Relaxed surfaces of ZrTm4N5 (C2/m)

Miller indices refer to the conventional cell with roughly a = 11.1 Å, b = 3.3 Å, c = 8.2 Å, beta = 119.5°. A slab's termination, or an adsorbate's site, needn't be the most stable one. Unless it was free, the lattice is the bulk crystal's, which may come from another functional.

A (31-2) slab (25 N, 20 Tm and 5 Zr atoms), relaxed in r2SCAN:
50
Lattice="7.4772 0 0 -0.0067 7.4782 0 0 0 24.872" pbc="T T F"
N 2.158 0.729 7.749
Tm 1.489 2.974 7.747
N 3.737 3.738 7.733
Tm 2.97 5.985 7.745
Tm 4.509 1.493 7.757
N 6.748 2.176 7.828
Tm 5.979 4.505 7.769
N 0.712 5.323 7.753
N 5.32 6.757 7.758
Zr -0.006 7.474 7.891
N 7.471 0.035 10
N 4.54 1.505 10.034
N 1.44 2.979 10.026
N 2.994 5.981 10.026
Tm 2.266 0.75 10.088
Zr 6.719 2.27 10.097
Tm 3.739 3.733 10.07
N 5.995 4.429 10.069
Tm 0.749 5.219 10.092
Tm 5.222 6.708 10.107
N 2.249 0.738 12.436
Tm 4.499 1.479 12.438
N 6.724 2.276 12.385
Tm 1.501 2.984 12.433
N 3.798 3.744 12.434
Zr 5.984 4.478 12.436
N 0.693 5.211 12.438
Tm 2.99 5.971 12.439
Tm 7.469 7.476 12.434
N 5.244 6.679 12.487
Tm 2.231 0.727 14.784
Tm 6.746 2.247 14.765
N 1.497 2.974 14.846
Tm 3.742 3.736 14.78
N 5.973 4.526 14.803
Tm 0.752 5.222 14.802
N 3.051 5.976 14.846
Zr 5.249 6.685 14.775
N 7.428 7.45 14.838
N 4.504 1.442 14.872
Zr 4.497 1.481 16.981
N 5.22 6.779 17.044
N 2.339 0.748 17.123
N 6.648 2.198 17.114
Tm 1.521 2.97 17.127
N 3.779 3.632 17.119
Tm 5.989 4.45 17.103
N 0.754 5.217 17.139
Tm 3.002 5.981 17.125
Tm 7.459 7.462 17.115

A (101) slab (25 N, 20 Tm and 5 Zr atoms), relaxed in r2SCAN:
50
Lattice="3.3413 0 0 0 16.7452 0 0 0 24.8861" pbc="T T F"
Tm 1.671 1.673 7.759
N 0 3.361 7.754
Tm 1.671 5.026 7.756
N 0 6.74 7.826
Tm 1.671 8.392 7.777
N 0 10.148 7.769
N 0 13.272 7.778
Tm 1.671 15.067 7.767
N 0 16.714 7.752
Zr 1.671 11.724 7.906
N 1.671 5.1 10.03
N 1.671 8.313 10.038
N 1.671 11.716 10.007
N 1.671 15.067 10.046
Tm 0 0.012 10.087
N 1.671 1.691 10.09
Tm 0 3.359 10.078
Zr 0 6.699 10.078
Tm 0 10.015 10.12
Tm 0 13.428 10.131
N 0 0.083 12.449
Zr 1.671 1.681 12.443
N 0 3.279 12.437
Tm 1.671 5.004 12.421
N 0 6.687 12.373
Tm 1.671 8.367 12.43
N 0 10.053 12.443
Tm 1.671 11.74 12.456
N 0 13.42 12.513
Tm 1.671 15.103 12.466
Tm 0 0.003 14.808
N 1.671 1.671 14.796
Tm 0 3.349 14.799
N 1.671 5.04 14.841
Tm 0 6.679 14.755
Tm 0 10.092 14.766
N 1.671 11.794 14.848
Zr 0 13.408 14.809
N 1.671 8.391 14.88
N 1.671 15.007 14.856
Zr 1.671 8.383 16.98
N 0 0 17.132
Tm 1.671 1.689 17.128
N 0 3.393 17.134
Tm 1.671 5.04 17.119
N 0 6.835 17.108
N 0 9.959 17.117
Tm 1.671 11.714 17.109
N 0 13.367 17.06
Tm 1.671 15.081 17.13

A (201) slab (40 N, 32 Tm and 8 Zr atoms), relaxed in r2SCAN with the first 30 atoms held:
80
Lattice="6.6827 0 0 1.6707 11.9597 0 0 0 28.539" pbc="T T F"
N 3.341 8.989 11.935
N 6.683 8.989 11.935
Tm 1.671 7.281 12.283
Tm 5.012 7.281 12.283
N 3.341 5.654 12.676
N 6.683 5.654 12.676
Tm 1.671 3.99 12.944
Tm 5.012 3.99 12.944
N 3.341 2.347 13.276
N 6.683 2.347 13.276
Tm 1.671 0.703 13.608
Tm 5.012 0.703 13.608
N 1.671 10.998 13.876
N 5.012 10.998 13.876
Tm 3.341 9.372 14.27
Tm 6.683 9.372 14.27
N 1.671 7.664 14.617
N 5.012 7.664 14.617
Zr 3.341 6.099 14.931
Zr 6.683 6.099 14.931
N 1.671 4.534 15.245
N 5.012 4.534 15.245
Tm 3.341 2.826 15.592
Tm 6.683 2.826 15.592
N 1.671 1.199 15.986
N 5.012 1.199 15.986
Tm 1.671 11.495 16.254
Tm 5.012 11.495 16.254
N 3.341 9.851 16.586
N 6.683 9.851 16.586
Tm 1.669 5.867 7.626
N 3.198 4.404 8.097
N 6.826 4.403 8.094
Zr 5.01 3.111 8.449
Zr 1.672 2.924 8.559
N 6.655 1.45 8.709
N 3.37 1.453 8.702
Tm 6.685 11.764 9.025
Tm 3.337 11.71 9.051
N 5.008 10.134 9.439
N 1.673 10.164 9.46
Tm 6.654 8.516 9.648
N 1.67 6.769 9.711
Tm 3.37 8.505 9.654
N 5.011 6.896 10.056
Tm 3.379 5.229 10.262
Tm 6.644 5.231 10.262
N 5.013 3.518 10.504
N 1.669 3.46 10.6
Tm 3.35 1.838 11.021
Tm 6.673 1.838 11.021
N 1.677 0.164 11.283
N 5.005 0.167 11.277
Zr 1.668 10.539 11.643
Zr 5.014 10.564 11.652
Tm 1.673 8.201 16.895
Tm 5.01 8.191 16.895
N 3.345 6.542 17.214
N 6.679 6.544 17.219
Tm 1.675 4.91 17.564
Tm 5.008 4.912 17.562
N 6.684 3.253 17.903
N 3.341 3.179 17.989
Zr 1.719 1.608 18.283
Zr 4.966 1.611 18.281
N 3.342 0.037 18.464
N 6.684 0.072 18.719
Tm 3.363 10.248 18.87
Tm 6.659 10.261 18.864
N 1.665 8.662 19.153
N 5.018 8.682 19.167
Tm 3.338 6.995 19.524
Tm 6.688 7.048 19.502
N 1.696 5.407 19.813
N 4.986 5.405 19.818
Tm 6.682 3.869 20.117
Tm 3.343 3.656 20.223
N 1.531 2.201 20.348
N 5.152 2.202 20.346
Tm 6.683 0.818 20.842
